Relaxed structures: Fm-3m LiBr(110) on F-43m GaN(110)

2 cells of LiBr(110) on 3 of GaN(110), with [001] along [1-1-2]; the film is strained by +1.2% and +1.2% in the plane and −0.5% along its normal. The learned potential PET-MAD placed the film on the substrate, for up to three pairs of terminations. DFT then relaxed up to 6 Å on each side of the interface, with the rest of the substrate held and the rest of the film rigid, and the same atoms of each slab alone.

The interface (20 Br, 36 Ga, 20 Li and 36 N atoms), relaxed in r2SCAN+rVV10:
112
Lattice="3.1795 4.4965 0 -6.359 4.4965 0 0 0 50.4" pbc="T T F"
N -3.177 3.362 6.82
N 0.003 3.362 6.82
N -3.177 7.858 6.82
Ga -1.588 2.466 7.048
Ga 1.592 2.466 7.048
Ga -1.588 6.962 7.048
Ga 0.002 0.015 8.377
Ga -3.177 4.512 8.377
Ga 0.002 4.512 8.377
N -4.768 5.612 8.417
N -1.588 5.612 8.417
N 1.591 5.612 8.417
Ga -1.589 2.258 10.029
Ga 1.591 2.258 10.029
N -3.179 3.382 10.002
N 0.001 3.382 10.002
Ga -1.589 6.754 10.029
N -3.179 7.878 10.002
Ga 0 0 11.595
N -1.59 1.124 11.595
Ga -3.179 4.497 11.595
Ga 0 4.497 11.595
N -4.769 5.621 11.595
N -1.59 5.621 11.595
Ga -1.59 2.248 13.185
Ga 1.59 2.248 13.185
N -3.179 3.372 13.185
N 0 3.372 13.185
Ga -1.59 6.745 13.185
N -3.179 7.869 13.185
Ga 0 0 14.775
N -1.59 1.124 14.775
Ga -3.179 4.497 14.775
Ga 0 4.497 14.775
N -4.769 5.621 14.775
N -1.59 5.621 14.775
Ga -1.59 2.248 16.364
Ga 1.59 2.248 16.364
N -3.179 3.372 16.364
N 0 3.372 16.364
Ga -1.59 6.745 16.364
N -3.179 7.869 16.364
Ga 0 0 17.954
N -1.59 1.124 17.954
Ga -3.179 4.497 17.954
Ga 0 4.497 17.954
N -4.769 5.621 17.954
N -1.59 5.621 17.954
Ga 1.587 2.25 19.53
N -3.178 3.373 19.547
N -0.005 3.37 19.538
Ga -1.587 6.743 19.548
N -3.18 7.862 19.527
Ga -1.593 2.244 19.551
Ga 0.003 0.004 21.09
Ga -3.176 4.507 21.13
Ga -0.013 4.495 21.122
N -4.771 5.622 21.096
N -1.588 5.635 21.143
N 1.583 5.613 21.139
Ga 1.577 2.262 22.706
N -0.03 3.349 22.706
N -3.161 3.381 22.746
N -3.18 7.845 22.689
Ga -1.614 2.235 22.766
Ga -1.564 6.763 22.764
Ga 0.006 0.206 24.034
Ga -0.036 4.552 24.204
Ga -3.173 4.697 24.181
N -4.78 5.615 24.214
N 1.558 5.552 24.329
N -1.559 5.668 24.351
Li -1.643 1.453 26.246
Li -1.719 6.395 26.257
Br 0.174 3.107 26.353
Br -3.275 4.156 26.649
Br -3.138 7.994 28.235
Li -4.687 5.789 28.336
Li -1.392 3.682 28.492
Br 0.09 5.833 28.465
Br 0.09 2.385 30.206
Li 1.688 4.608 30.205
Li -1.547 7.015 30.203
Br -3.104 4.714 30.264
Li -1.514 3.556 32.156
Li -4.693 5.804 32.156
Br 0.076 5.804 32.156
Br -3.103 8.053 32.156
Br 0.076 2.432 34.07
Br -3.103 4.68 34.07
Li 1.666 4.68 34.07
Li -1.514 6.929 34.07
Li -1.514 3.556 35.985
Li -4.693 5.804 35.985
Br 0.076 5.804 35.985
Br -3.103 8.053 35.985
Br 0.076 2.432 37.899
Br -3.103 4.68 37.899
Li 1.666 4.68 37.899
Li -1.514 6.929 37.899
Li -1.524 3.552 39.706
Li -4.704 5.8 39.706
Br 0.071 5.796 39.792
Br -3.109 8.045 39.792
Br 0.07 2.429 41.673
Br -3.109 4.677 41.673
Li 1.664 4.681 41.899
Li -1.515 6.929 41.899
Li -1.51 3.57 43.275
Li -4.689 5.819 43.275
Br 0.079 5.812 43.645
Br -3.1 8.061 43.645

The strained slab of Fm-3m LiBr(110) alone (20 Br and 20 Li atoms), relaxed in r2SCAN+rVV10:
40
Lattice="3.1795 4.4965 0 -6.359 4.4965 0 0 0 30.72" pbc="T T F"
Br 0.037 2.451 6.739
Br -3.147 4.696 6.745
Li 1.735 4.834 7.13
Li -1.451 7.081 7.136
Li -1.547 3.595 8.482
Li -4.718 5.857 8.494
Br 0.05 5.822 8.715
Br -3.129 8.066 8.713
Br 0.069 2.448 10.601
Br -3.117 4.691 10.603
Li 1.646 4.681 10.696
Li -1.52 6.947 10.68
Li -1.523 3.569 12.493
Li -4.702 5.817 12.493
Br 0.067 5.817 12.493
Br -3.112 8.065 12.493
Br 0.067 2.445 14.407
Br -3.112 4.693 14.407
Li 1.657 4.693 14.407
Li -1.523 6.941 14.407
Li -1.523 3.569 16.321
Li -4.702 5.817 16.321
Br 0.067 5.817 16.321
Br -3.112 8.065 16.321
Br 0.067 2.445 18.236
Br -3.112 4.693 18.236
Li 1.657 4.693 18.236
Li -1.523 6.941 18.236
Li -1.533 3.565 20.043
Li -4.713 5.813 20.043
Br 0.061 5.809 20.129
Br -3.118 8.057 20.129
Br 0.061 2.441 22.009
Br -3.119 4.69 22.009
Li 1.655 4.693 22.235
Li -1.524 6.941 22.235
Li -1.519 3.583 23.611
Li -4.699 5.831 23.611
Br 0.07 5.825 23.981
Br -3.109 8.073 23.981
